Relaxed point defects in BaSbO3 (R-3)

Each is one defect in a periodic cell, named by the atoms that it adds and removes. Nearby atoms may have rearranged, and its site needn't be the most stable one. Unless it was free, the lattice is the bulk crystal's, which may come from another functional.

Ba in place of one Sb atom (Ba13O36Sb11, charge -1), loosely relaxed in r2SCAN:
60
Lattice="0 3.468 9.7679 0 10.404 0 -9.0101 5.202 0" pbc="T T T"
Sb -8.962 5.259 0.003
Sb -3.072 5.252 0.047
Sb -5.989 10.319 0.074
O -1.309 9.418 1.036
O -1.502 4.603 1.134
O -4.432 9.611 1.138
Ba -3.009 12.096 1.133
O -0.232 1.651 1.194
O -4.346 4.145 1.184
O -6.072 11.943 1.23
O -7.511 15.047 1.218
O -3.324 6.805 1.316
Ba -6.046 6.94 1.283
O -7.246 9.361 1.296
Ba -8.955 12.16 1.266
Sb -3.048 8.622 2.422
Sb -9.003 8.664 2.449
Sb -5.96 13.916 2.455
O -1.74 2.776 3.6
Ba -2.962 5.191 3.597
O -5.689 5.338 3.564
Ba -0.055 10.366 3.624
O -7.526 7.533 3.746
O -1.494 7.479 3.661
O -4.674 7.994 3.693
O -8.77 10.469 3.71
O -2.93 10.603 3.655
O -4.56 12.936 3.74
Ba -5.995 10.45 3.753
O -7.697 13.108 3.85
Sb -5.942 6.887 4.833
Sb -3.014 12.223 4.812
Sb -0.047 6.873 4.885
O -1.401 5.744 5.94
O -4.306 6.269 5.885
O -1.513 11.656 5.877
O -7.075 16.165 5.908
O -4.304 11.338 6.023
O -3.179 13.901 5.999
O -0.447 8.348 6.059
O -6.125 8.411 6.067
Ba -8.905 8.668 6.099
Ba -3.12 8.773 6.117
O -7.631 11.412 6.115
Ba -5.996 13.736 6.142
Sb -2.967 5.207 7.149
Ba -9.008 15.602 7.329
Sb -6.047 10.403 7.506
Ba -5.894 6.835 8.535
Ba -3.012 12.274 8.51
O -1.38 4.199 8.552
Ba -0.112 6.936 8.564
O -2.892 7.195 8.576
O -4.708 14.675 8.626
O -8.567 17.664 8.586
O -1.938 9.844 8.738
O -7.61 9.865 8.719
O -5.827 12.109 8.653
O -4.706 9.337 8.765
O -7.499 14.349 8.787

Ba in place of one Sb atom (Ba13O36Sb11, charge -3), loosely relaxed in r2SCAN:
60
Lattice="0 3.468 9.7679 0 10.404 0 -9.0101 5.202 0" pbc="T T T"
Sb -3.117 5.208 0.103
O -4.355 9.637 0.843
O -7.197 9.39 0.891
O -7.076 14.685 1.081
O -1.627 4.444 1.181
Ba -6.051 6.996 1.231
O -1.424 8.769 1.227
Ba -8.872 11.872 1.221
O -5.993 11.922 1.161
O -4.335 4.127 1.281
Ba -3.084 12.131 1.252
O -3.356 6.692 1.492
O -0.471 1.688 1.68
Sb -2.933 8.485 2.426
Sb -5.983 13.867 2.423
Sb -0.106 3.401 2.532
O -6.042 5.38 3.501
O -7.906 13.087 3.517
Ba -0.009 10.29 3.632
Ba -5.918 10.481 3.634
O -2.635 10.7 3.599
Ba -3.157 5.154 3.738
O -5.025 7.992 3.7
O -1.712 7.421 3.835
O -7.808 7.561 3.849
O -8.747 10.535 3.818
O -1.571 3.031 3.882
O -4.292 12.891 3.923
Sb -6.201 6.924 4.822
Sb -9.008 12.139 4.863
Sb -2.806 12.147 4.911
O -4.723 6.168 5.813
O -7.442 16.046 5.849
O -0.258 8.541 5.906
O -1.191 11.528 5.878
O -7.295 11.647 5.889
O -3.966 11.073 6.044
Ba -5.861 13.919 5.994
O -6.368 8.37 6.136
Ba -3.09 8.58 6.095
Ba -8.995 8.786 6.098
O -1.103 5.988 6.206
O -2.976 13.695 6.231
Sb -8.912 15.675 7.194
Sb -3.032 5.2 7.309
Sb -6.07 10.586 7.307
O -8.545 17.384 8.055
O -5.655 12.381 8.238
Ba -5.929 6.94 8.481
Ba -0.142 7.208 8.504
O -7.588 10.305 8.496
Ba -2.962 12.079 8.505
O -4.676 14.944 8.452
O -3.019 7.149 8.573
O -7.384 14.631 8.55
O -1.94 4.379 8.65
O -1.82 9.684 8.84
O -4.663 9.435 8.893
Sb -5.898 13.862 9.628
Ba -9.008 8.673 9.75

Sb in place of one Ba atom (Ba11O36Sb13, charge +1), loosely relaxed in r2SCAN:
60
Lattice="0 3.468 9.7679 0 10.404 0 -9.0101 5.202 0" pbc="T T T"
Sb -6.032 10.301 0.006
Sb -8.986 5.238 0.101
O -1.375 4.471 1.049
O -2.925 6.84 1.034
O -4.443 9.618 1.047
Ba -3.14 12.148 1.03
O -0.257 1.792 1.078
O -7.32 9.335 1.104
O -1.495 9.563 1.141
O -4.277 4.337 1.171
O -6.17 11.887 1.153
Ba -5.908 6.94 1.338
O -7.547 15.073 1.27
Ba -8.982 12.207 1.38
Sb -0.176 3.377 2.342
Sb -2.902 8.879 2.408
Sb -6.029 13.938 2.619
O -1.959 2.821 3.239
O -3.068 10.621 3.48
Ba -2.932 5.365 3.556
Ba -6.113 10.424 3.634
O -5.666 5.22 3.727
O -1.443 7.774 3.763
O -4.653 12.848 3.801
O -7.736 7.112 3.892
O -4.96 7.941 3.851
O -8.964 10.629 3.853
O -7.504 13.069 3.869
Sb -8.785 15.774 4.273
Sb -2.938 12.24 4.67
Sb -0.022 7.059 4.938
Sb -6.037 6.796 4.969
O -1.135 11.596 5.35
O -2.84 13.881 5.818
O -7.371 15.876 5.785
O -4.46 6.151 6.047
Ba -3.071 8.736 6.038
O -0.223 8.766 6.03
O -1.537 6.213 6.102
Ba -9.002 8.825 6.141
O -3.929 11.322 6.071
O -7.713 11.521 6.208
Ba -5.862 13.657 6.178
O -6.426 8.128 6.326
Sb -3.003 5.278 7.19
Sb -6.015 10.335 7.497
Sb -8.999 15.489 7.526
O -2.999 7.056 8.545
O -1.646 9.483 8.463
Ba -2.955 12.194 8.542
O -4.821 14.664 8.526
O -1.29 4.169 8.574
Ba -0.047 6.867 8.553
O -4.542 9.429 8.643
O -5.88 12.082 8.576
O -7.654 14.467 8.597
Ba -6.005 6.91 8.749
O -7.485 9.654 8.697
O -8.812 17.405 8.845
Sb -2.978 8.671 9.737

Sb in place of one Ba atom (Ba11O36Sb13, charge -1), loosely relaxed in r2SCAN:
60
Lattice="0 3.468 9.7679 0 10.404 0 -9.0101 5.202 0" pbc="T T T"
Sb -6.071 10.315 0.047
Sb -0.053 10.432 -0.001
O -0.477 1.855 0.77
O -1.351 4.492 1.044
O -2.914 6.908 1.035
Ba -3.247 12.138 0.958
O -4.455 9.551 1.099
O -1.576 9.589 1.062
O -4.239 4.412 1.183
O -7.335 9.405 1.226
O -6.121 11.923 1.204
Ba -5.921 6.937 1.275
Ba -8.997 12.102 1.275
O -7.686 15.231 1.285
Sb -0.354 3.115 2.35
Sb -2.954 8.905 2.368
Sb -6.112 13.932 2.745
O -2.251 2.949 3.108
O -3.164 10.667 3.447
Ba -2.933 5.5 3.531
Ba -6.191 10.298 3.638
O -5.021 7.783 3.716
O -7.529 12.901 3.747
O -0.093 5.37 3.814
O -4.848 12.772 3.824
Sb -0.001 10.926 3.937
O -1.391 7.864 3.985
O -5.73 5.065 4.076
O -7.661 7.203 4.326
Sb -3.075 12.319 4.61
Sb -8.97 12.174 4.943
Sb -5.918 6.786 5.133
O -1.317 11.748 5.298
O -2.989 14 5.681
O -4.128 6.462 5.921
O -7.561 11.24 6.007
O -3.98 11.373 6.049
Ba -0.003 3.612 6.133
Ba -2.886 8.856 6.053
O -1.377 6.146 6.231
O -6.138 8.409 6.28
O -8.749 13.626 6.325
Ba -5.868 13.588 6.258
O -6.748 16.101 6.609
Sb -2.973 5.331 7.182
Sb -8.671 15.507 7.193
Sb -6.015 10.265 7.429
O -1.381 4.024 8.428
O -1.672 9.522 8.438
Ba -2.917 12.101 8.493
O -2.971 7.03 8.558
O -7.547 9.597 8.594
Ba -9.003 12.157 8.556
O -4.798 14.631 8.61
O -4.541 9.428 8.687
O -6.014 12.12 8.671
O -7.677 14.584 8.714
O -8.786 17.389 8.806
Ba -6.01 6.956 8.872
Sb -2.935 8.694 9.727

Sb in place of one Ba atom (Ba11O36Sb13, charge -3), loosely relaxed in r2SCAN:
60
Lattice="0 3.468 9.7679 0 10.404 0 -9.0101 5.202 0" pbc="T T T"
Sb -5.989 10.306 0.004
Sb -2.914 5.178 0.084
O -0.492 1.874 0.846
O -7.548 4.809 0.896
Ba -8.899 12.197 0.934
O -1.506 9.534 0.983
O -4.451 9.539 1.126
O -6.055 11.915 1.117
Ba -5.858 6.934 1.168
O -2.874 6.951 1.163
O -7.299 9.338 1.162
O -1.289 4.563 1.272
Ba -3.297 12.173 1.324
O -4.13 4.421 1.383
Sb -2.865 8.746 2.346
Sb -0.199 3.259 2.373
Sb -6.352 14.174 2.952
O -1.956 2.8 3.518
Ba -6.052 10.378 3.517
O -4.733 7.715 3.593
Ba -2.903 5.345 3.686
O -7.402 6.942 3.695
O -3.23 10.601 3.749
O -7.514 12.615 3.66
Sb -8.71 15.736 3.7
O -1.362 7.703 3.841
O -4.79 12.868 3.812
O -8.987 10.362 3.907
O -5.43 5.095 4.332
Sb -3.188 12.235 4.839
Sb -8.953 12.054 4.902
Sb -5.89 6.959 4.99
O -6.501 8.742 5.61
O -3.19 13.883 5.932
Ba -0.168 3.51 6.104
Ba -2.846 8.85 6.089
O -4.492 11.294 6.134
O -7.4 11.401 6.095
O -1.781 11.603 6.074
O -1.301 6.08 6.186
O -8.877 13.588 6.159
O -4.459 6.9 6.293
Ba -5.931 13.779 6.345
O -6.976 16.508 6.444
Sb -8.867 15.673 6.537
Sb -6.104 10.343 7.224
Sb -3.012 5.284 7.448
O -7.945 9.799 8.384
O -1.678 4.116 8.455
Ba -2.936 12.026 8.49
Ba -8.988 12.301 8.528
O -1.602 9.404 8.643
O -5.855 12.1 8.605
O -7.394 14.501 8.626
O -4.569 14.672 8.62
O -8.955 17.564 8.586
Ba -6.031 6.937 8.795
O -4.398 9.299 8.762
O -2.832 6.839 8.87
Sb -0.11 3.594 9.652

Sb in place of one Ba atom (Ba11O36Sb13, charge -4, atomic moments summing to 0.9 μB), loosely relaxed in r2SCAN:
60
Lattice="0 3.468 9.7679 0 10.404 0 -9.0101 5.202 0" pbc="T T T"
Sb -6.047 10.288 0.018
Sb -2.89 5.167 0.121
O -0.433 1.846 0.794
O -7.497 4.785 0.84
Ba -8.892 12.238 0.896
O -1.443 9.491 0.956
O -4.622 9.476 1.138
O -6.052 11.939 1.083
Ba -5.881 6.935 1.186
O -7.423 9.383 1.219
O -1.263 4.578 1.272
O -2.868 6.927 1.26
Ba -3.206 12.071 1.309
O -4.089 4.352 1.406
Sb -0.125 3.351 2.384
Sb -2.851 8.662 2.433
Sb -6.325 14.168 2.954
O -2.006 2.778 3.539
O -4.653 7.706 3.546
Ba -6.027 10.397 3.529
O -7.561 12.609 3.481
O -7.297 6.886 3.628
Ba -2.902 5.295 3.686
Sb -8.661 15.763 3.702
O -0.013 5.072 3.779
O -1.515 7.732 3.751
O -3.263 10.597 3.86
O -4.838 12.872 3.861
O -5.364 5.092 4.371
Sb -8.978 12.075 4.834
Sb -3.199 12.264 4.875
Sb -5.821 6.958 4.98
O -6.534 8.714 5.521
O -3.175 13.959 5.929
Ba -0.165 3.51 6.086
O -7.353 11.412 6.093
O -1.786 11.65 6.115
O -8.968 13.684 6.142
O -1.431 5.989 6.235
Ba -2.823 8.956 6.175
O -4.466 11.399 6.232
O -4.369 7.004 6.254
Ba -5.941 13.786 6.363
O -6.867 16.469 6.454
Sb -8.818 15.74 6.576
Sb -6.138 10.352 7.275
Sb -2.994 5.283 7.377
O -7.952 9.806 8.309
O -1.684 4.107 8.426
Ba -0.014 7.093 8.506
Ba -2.974 12.074 8.545
O -8.904 17.582 8.514
O -6.026 12.013 8.632
O -7.455 14.479 8.639
O -4.626 14.487 8.63
O -1.614 9.47 8.69
Ba -5.941 6.928 8.799
O -2.8 6.884 8.875
O -4.381 9.337 8.851
Sb -0.087 3.583 9.629

Sb in place of one O atom (Ba12O35Sb13, charge +1), relaxed in r2SCAN:
60
Lattice="0 3.468 9.7679 0 10.404 0 -9.0101 5.202 0" pbc="T T T"
Sb -2.932 5.376 0.023
Sb -6.149 10.318 0.034
O -1.436 9.194 0.745
Ba -3.69 12.476 0.986
O -4.417 4.591 1.052
O -7.5 14.62 1.12
Ba -6.016 6.913 1.201
O -3.164 7.004 1.17
O -7.548 9.336 1.157
O -4.598 9.572 1.174
O -1.489 4.687 1.347
O -6.288 11.821 1.273
Ba -8.984 12.185 1.309
Sb -0.816 1.262 1.739
Sb -2.98 8.751 2.256
Sb -8.986 8.841 2.527
Sb -6.201 13.975 2.513
O -8.718 10.483 3.53
Ba -3.096 5.247 3.566
O -6.129 5.342 3.608
O -4.568 7.789 3.583
O -1.354 7.595 3.73
O -7.38 7.978 3.736
Ba -5.854 10.458 3.695
O -4.335 13.029 3.736
O -2.894 10.568 3.905
O -7.56 13.103 3.853
O -1.486 2.995 3.96
Ba -8.967 15.417 4.342
Sb -5.915 7.005 4.808
Sb -0.004 6.811 4.896
Sb -2.959 12.258 4.899
O -1.418 5.686 5.813
O -4.412 6.149 5.866
O -7.573 11.2 5.939
O -5.788 8.616 6.027
Ba -2.983 8.692 6.033
O -4.467 11.429 6.049
O -7.194 16.588 6.034
Ba -8.798 8.567 6.058
O -3.268 13.896 6.116
O -0.213 8.212 6.242
O -1.619 11.586 6.168
Ba -5.993 13.867 6.179
Sb -2.839 5.124 7.14
Sb -5.892 10.396 7.287
Sb -0.003 10.327 7.552
O -1.274 3.946 8.186
Ba -5.834 6.985 8.384
Ba -0.017 6.779 8.54
O -4.311 9.607 8.483
Ba -3.125 12.234 8.458
O -8.578 17.23 8.516
O -7.424 9.361 8.568
O -4.877 14.713 8.629
O -2.736 7.293 8.653
O -6.089 12.169 8.661
O -7.698 14.478 8.683
O -1.509 9.869 8.787
Sb -8.925 18.868 9.538

Sb in place of one O atom (Ba12O35Sb13, charge -1), loosely relaxed in r2SCAN:
60
Lattice="0 3.468 9.7679 0 10.404 0 -9.0101 5.202 0" pbc="T T T"
Sb -6.087 10.383 0.017
Sb -2.951 5.32 0.12
O -1.279 8.849 0.456
O -7.287 14.599 0.801
Ba -6.001 6.997 1.117
O -7.534 9.492 1.123
Ba -3.475 12.304 1.141
O -4.49 4.392 1.193
O -4.656 9.541 1.159
O -6.15 11.914 1.239
O -3.233 6.913 1.345
O -1.557 4.724 1.36
Ba -8.872 12.147 1.353
Sb -0.451 1.299 1.604
Sb -2.935 8.651 2.404
Sb -6.089 14.12 2.377
Sb -8.838 8.915 2.602
O -5.859 5.509 3.406
Ba -3.013 5.154 3.646
O -7.161 8.075 3.623
O -4.408 7.954 3.66
Ba -5.799 10.539 3.68
O -8.504 10.749 3.688
O -4.33 13.031 3.706
O -1.487 7.594 3.759
O -3.011 10.492 4.015
O -1.53 2.669 4.103
O -7.736 13.325 4.162
Ba -0.226 10.251 4.317
Sb -5.866 7.035 4.738
Sb -0.034 6.901 4.987
Sb -3.038 12.208 4.976
O -1.34 5.548 5.769
O -4.444 6.205 5.834
O -7.236 16.543 5.785
Ba -8.774 8.523 5.989
O -5.901 8.627 5.984
O -4.597 11.521 6.033
O -3.312 13.897 6.131
Ba -6.004 13.983 6.14
Ba -3.132 8.742 6.189
O -7.595 11.356 6.209
O -1.777 11.42 6.339
O -0.539 8.167 6.372
Sb -2.73 5.049 7.197
Sb -6.106 10.477 7.288
Sb -0.054 10.322 7.52
O -1.357 3.821 8.103
O -8.466 17.308 8.228
Ba -5.768 6.954 8.364
O -7.57 9.479 8.434
Ba -3.217 12.143 8.525
O -6.134 12.243 8.613
O -4.744 14.72 8.638
Ba -0.056 6.9 8.653
O -4.301 9.542 8.691
O -7.6 14.6 8.671
O -2.828 7.183 8.804
O -1.449 9.735 8.815
Sb -8.95 18.745 9.463

O in place of one Ba atom (Ba11O37Sb12, charge -2), loosely relaxed in r2SCAN:
60
Lattice="0 3.468 9.7679 0 10.404 0 -9.0101 5.202 0" pbc="T T T"
Sb -9.005 5.233 0.003
Sb -6.004 10.367 0.01
Sb -3.038 5.19 0.071
Ba -8.976 12.1 0.897
O -8.987 6.956 0.962
O -1.463 9.591 1.046
O -7.452 9.513 1.122
O -4.603 9.491 1.075
O -5.971 12.013 1.131
O -7.487 14.88 1.062
O -1.579 4.306 1.218
O -4.477 4.42 1.204
O -3.013 6.833 1.225
Ba -6.003 6.996 1.246
Ba -3.102 12.12 1.235
Sb -0.077 3.315 2.496
Sb -2.786 8.734 2.575
Sb -6.22 14.029 2.571
Ba -3.017 5.219 3.648
Ba -6.021 10.41 3.598
O -1.819 2.748 3.728
O -5.797 5.376 3.711
O -8.987 10.385 3.699
O -3.245 10.566 3.742
O -7.531 12.763 3.737
O -1.504 7.57 3.752
O -4.429 7.862 3.83
O -4.608 13.008 3.826
O -7.216 7.976 3.852
O -9.007 15.658 4.189
Sb -9.007 12.017 4.823
Sb -5.884 6.999 4.885
Sb -3.134 12.2 4.865
O -1.362 5.927 6.016
O -4.424 6.219 6.033
Sb 0 10.406 6.041
O -7.461 11.102 6.106
O -8.931 13.454 6.138
O -3.201 13.836 6.091
Ba -8.949 8.654 6.159
O -5.854 8.715 6.237
Ba -3.015 8.678 6.241
O -4.633 11.289 6.165
O -1.906 11.442 6.162
Ba -6.034 13.839 6.195
O -7.128 16.654 6.187
Sb -3.004 5.149 7.316
Sb -6.003 10.394 7.345
O -1.392 4.323 8.538
Ba -0.015 7.026 8.544
O -7.447 9.588 8.478
O -6.045 12.07 8.475
Ba -6.09 6.877 8.585
O -4.565 9.628 8.576
Ba -2.905 12.066 8.595
O -7.35 14.571 8.599
O -4.541 14.594 8.569
O -8.914 17.562 8.597
O -3.141 7.044 8.666
O -1.7 9.44 8.68

O in place of one Ba atom (Ba11O37Sb12, charge -4), loosely relaxed in r2SCAN:
60
Lattice="0 3.468 9.7679 0 10.404 0 -9.0101 5.202 0" pbc="T T T"
Sb -2.931 5.072 0.006
O -0.738 2.085 0.524
O -2.819 6.798 0.929
O -7.496 9.555 0.923
O -1.757 10.133 0.943
O -6.158 12.048 0.905
O -4.375 4.476 1.191
O -4.679 9.7 1.218
Ba -8.965 11.802 1.192
O -7.708 5.779 1.283
O -1.564 4.411 1.444
Ba -5.508 7.179 1.362
Ba -3.441 12.244 1.362
Sb -0.172 3.114 2.215
Sb -7.347 14.549 2.534
Sb -2.016 9.038 2.66
O -0.185 9.688 3.164
Ba -6.016 10.384 3.544
O -1.682 2.53 3.611
Ba -3.092 5.131 3.621
O -7.246 7.85 3.74
O -6.205 5.158 3.833
O -4.5 7.457 3.845
O -8.864 10.407 3.807
O -4.45 12.682 3.806
O -7.485 12.809 3.826
O -2.977 10.308 3.879
O -1.501 7.404 4.002
Sb -6.057 6.915 4.911
Sb -8.895 12.035 4.927
Sb -2.978 12.043 4.897
Ba -0.017 3.424 5.897
O -3.065 13.733 5.946
O -5.96 8.649 6.022
O -7.307 11.36 6.043
Ba -5.871 13.774 5.975
Ba -3.013 8.461 6.105
O -4.357 11.139 6.12
O -1.585 11.373 6.129
O -8.885 13.808 6.078
O -7.564 16.683 6.131
O -4.854 6.047 6.175
O -1.071 6.048 6.264
Sb -8.919 15.527 7.13
Sb -5.933 10.313 7.267
Sb -2.944 5.089 7.431
O -1.52 3.861 8.21
O -7.895 9.492 8.317
O -7.263 14.614 8.292
Ba -8.749 12.192 8.372
O -4.245 9.234 8.459
O -1.426 9.086 8.605
Ba -2.931 12.026 8.632
O -5.774 12.253 8.561
O -4.402 14.645 8.594
Ba -6.078 6.956 8.681
O -2.992 6.758 8.797
O -8.763 17.453 9.404
Sb -0.142 3.731 9.711
Sb -5.969 13.86 9.68

O in place of one Sb atom (Ba12O37Sb11, charge +1), loosely relaxed in r2SCAN:
60
Lattice="0 3.468 9.7679 0 10.404 0 -9.0101 5.202 0" pbc="T T T"
Sb -0.034 0.178 0.092
Ba -8.992 12.064 0.897
O -4.429 4.314 1.128
O -4.581 9.444 1.12
O -7.599 14.839 1.124
O -1.477 4.238 1.232
O -3.026 6.791 1.163
Ba -5.986 6.918 1.21
O -7.531 9.462 1.24
O -5.938 11.953 1.163
Ba -3.039 12.146 1.225
O -8.948 7 1.316
O -1.467 9.75 1.295
Sb -9 8.67 2.44
Sb -2.915 8.661 2.433
Sb -6.084 13.85 2.438
O -1.468 2.64 3.619
O -0.011 5.128 3.579
O -5.969 5.297 3.625
O -7.511 7.877 3.62
Ba -6.009 10.367 3.634
Ba -2.995 5.174 3.651
O -1.468 7.665 3.657
O -4.565 7.794 3.707
O -3.089 10.509 3.68
O -7.533 12.836 3.655
O -4.447 13.01 3.72
Ba -0.01 10.414 3.946
Sb -9.004 12.029 4.826
Sb -5.932 6.945 4.854
Sb -3.08 12.149 4.884
O -8.99 13.6 5.947
O -7.307 16.573 5.906
O -1.454 5.947 6.02
O -7.528 11.123 6.04
O -1.708 11.358 5.955
O -4.456 6.097 6.054
O -5.948 8.668 6.079
O -4.586 11.291 6.087
O -3.028 13.839 6.075
Ba -8.981 8.399 6.16
Ba -2.799 8.751 6.172
Ba -6.198 13.969 6.179
Sb -2.987 5.176 7.315
Sb -6.027 10.36 7.301
Ba -0.01 7.139 8.428
Ba -3.02 11.98 8.45
O -8.529 16.708 8.43
Ba -6.043 6.829 8.46
O -3.068 6.919 8.541
O -4.567 9.469 8.529
O -5.984 12.028 8.535
O -4.447 14.621 8.542
O -1.699 9.363 8.635
O -7.547 9.559 8.564
O -0.482 12.578 8.575
O -7.297 14.482 8.619
O -1.459 4.553 8.694
Sb -3.053 8.61 9.745
Sb -5.94 13.788 9.749

O in place of one Sb atom (Ba12O37Sb11, charge -1), loosely relaxed in r2SCAN:
60
Lattice="0 3.468 9.7679 0 10.404 0 -9.0101 5.202 0" pbc="T T T"
Sb -0.009 0.062 0.009
Sb -3.002 5.133 0.026
Sb -5.962 10.338 0.035
Ba -8.966 12.118 0.922
O -0.221 1.773 0.964
O -1.473 9.592 1.102
O -4.292 4.264 1.181
O -1.45 4.419 1.179
O -3.027 6.845 1.19
O -7.426 9.49 1.205
O -4.543 9.566 1.189
O -5.967 11.976 1.191
Ba -3.037 12.072 1.196
O -7.603 14.994 1.223
Ba -6.027 6.914 1.29
Sb -0.086 3.467 2.38
Sb -2.917 8.602 2.397
Sb -6.104 13.85 2.54
O -2.015 2.812 3.547
O -7.623 12.96 3.625
O -0.009 5.237 3.668
Ba -3.013 5.253 3.68
O -1.464 7.636 3.711
Ba -5.998 10.296 3.672
O -5.876 5.195 3.813
O -7.271 7.701 3.779
O -4.473 7.681 3.789
O -2.996 10.593 3.826
O -4.798 12.881 3.878
Ba -0.021 10.397 4.146
Sb -8.997 12.045 4.827
Sb -3.18 12.281 4.827
Sb -5.907 6.904 4.941
O -7.554 11.204 5.93
O -1.464 12.003 5.854
O -9.003 13.558 5.995
O -1.527 5.925 6.115
O -5.848 8.561 6.106
O -3.231 14.001 6.064
O -7.217 16.498 6.095
O -4.383 6.098 6.199
Ba -2.917 8.618 6.153
Ba -8.768 8.675 6.198
O -4.299 11.35 6.178
Ba -6.173 13.933 6.256
O -1.351 10.664 6.42
Sb -2.999 5.165 7.326
Sb -5.913 10.381 7.404
O -1.573 4.254 8.407
Ba -0.002 7.115 8.435
Ba -2.671 11.968 8.394
Ba -6.156 6.799 8.529
O -2.923 6.806 8.542
O -4.447 14.781 8.531
O -7.596 9.62 8.604
O -4.497 9.364 8.658
O -1.658 9.353 8.684
O -5.896 12.174 8.651
O -7.313 14.598 8.679
O -8.936 17.568 8.655

O in place of one Sb atom (Ba12O37Sb11, charge -3), loosely relaxed in r2SCAN:
60
Lattice="0 3.468 9.7679 0 10.404 0 -9.0101 5.202 0" pbc="T T T"
Sb -2.988 5.21 0.101
Sb -6.008 10.387 0.053
O -1.979 9.068 0.738
Ba -8.943 12.482 1.05
Ba -6.343 6.83 1.115
Ba -2.65 11.874 1.111
O -7.126 14.681 1.097
O -4.178 4.099 1.242
O -6.01 12.035 1.179
O -0.072 2.16 1.315
O -7.496 9.614 1.318
O -4.674 9.574 1.307
O -1.387 4.718 1.439
O -3.507 6.766 1.35
O -0.874 9.73 1.408
Sb -5.911 13.847 2.328
Sb -3.168 8.5 2.392
Sb -9.006 8.857 2.506
O -1.473 7.293 3.496
O -6.089 5.424 3.616
O -2.569 10.709 3.596
Ba -8.935 15.578 3.607
O -1.447 2.971 3.744
Ba -3.146 5.168 3.716
O -7.647 7.784 3.654
O -4.827 7.983 3.721
Ba -5.903 10.534 3.689
O -7.626 12.944 3.659
O -8.661 10.336 3.765
O -4.271 12.963 3.84
Sb -0.028 6.861 4.776
Sb -6.147 7.017 4.821
Sb -2.805 12.185 4.839
O -0.296 8.508 5.746
O -4.718 6.291 5.903
O -4.048 11.134 5.91
O -1.357 5.917 5.953
O -6.274 8.615 6.044
O -7.531 11.486 6.034
O -1.311 11.551 6.003
Ba -5.993 13.903 6.035
O -7.46 16.368 5.968
Ba -3.001 8.599 6.113
O -3.032 13.802 6.121
Ba -0.003 3.51 6.402
Sb -2.944 5.162 7.35
Sb -6.064 10.383 7.32
Sb -8.984 15.669 7.293
Ba -3.117 12.102 8.337
O -1.604 4.335 8.443
O -7.474 9.721 8.439
O -8.763 17.233 8.376
Ba -6.087 6.959 8.534
Ba -8.96 12.055 8.595
O -7.4 14.603 8.628
O -4.497 9.225 8.662
O -6.009 12.192 8.733
O -4.565 14.61 8.665
O -2.616 7.095 8.754
O -1.729 9.763 8.841

O in place of one Sb atom (Ba12O37Sb11, charge -4, atomic moments summing to 0.9 μB), loosely relaxed in r2SCAN:
60
Lattice="0 3.468 9.7679 0 10.404 0 -9.0101 5.202 0" pbc="T T T"
Sb -5.972 10.389 0.044
Sb -3.014 5.213 0.079
O -1.941 9.006 0.724
Ba -8.926 12.452 1.038
Ba -6.372 6.834 1.107
Ba -2.648 11.857 1.121
O -7.101 14.69 1.051
O -4.183 4.013 1.195
O -5.995 12.052 1.17
O -0.085 2.132 1.285
O -1.476 4.737 1.341
O -7.413 9.629 1.254
O -4.606 9.603 1.308
O -3.59 6.748 1.359
O -0.887 9.682 1.451
Sb -5.889 13.848 2.288
Sb -3.17 8.462 2.392
Sb -9.007 8.836 2.523
O -1.462 7.117 3.467
O -5.997 5.446 3.611
Ba -8.911 15.566 3.616
Ba -3.148 5.118 3.692
O -7.649 7.683 3.651
O -4.835 8.061 3.727
Ba -5.899 10.566 3.683
O -2.58 10.66 3.652
O -7.681 12.951 3.663
O -1.491 2.902 3.756
O -4.299 12.891 3.846
O -8.563 10.291 4.039
Sb -0.033 6.86 4.803
Sb -6.139 7.03 4.808
Sb -2.804 12.173 4.851
O -0.433 8.538 5.67
O -4.689 6.355 5.897
O -6.336 8.612 6.027
O -4.044 11.162 5.965
O -1.29 11.56 6.027
Ba -5.943 13.943 6.015
O -7.429 16.319 5.964
O -1.344 5.934 6.052
Ba -3.049 8.643 6.118
O -3.031 13.813 6.095
O -7.515 11.674 6.163
Ba -0.018 3.512 6.409
Sb -2.918 5.213 7.347
Sb -6.107 10.456 7.312
Sb -8.975 15.653 7.271
Ba -3.111 12.141 8.332
O -7.521 9.803 8.429
O -8.73 17.215 8.36
O -1.624 4.334 8.453
Ba -6.061 6.947 8.501
Ba -8.987 12.119 8.627
O -7.36 14.593 8.604
O -2.637 7.113 8.678
O -4.542 9.21 8.691
O -5.929 12.178 8.709
O -4.552 14.63 8.677
O -1.788 9.805 8.8
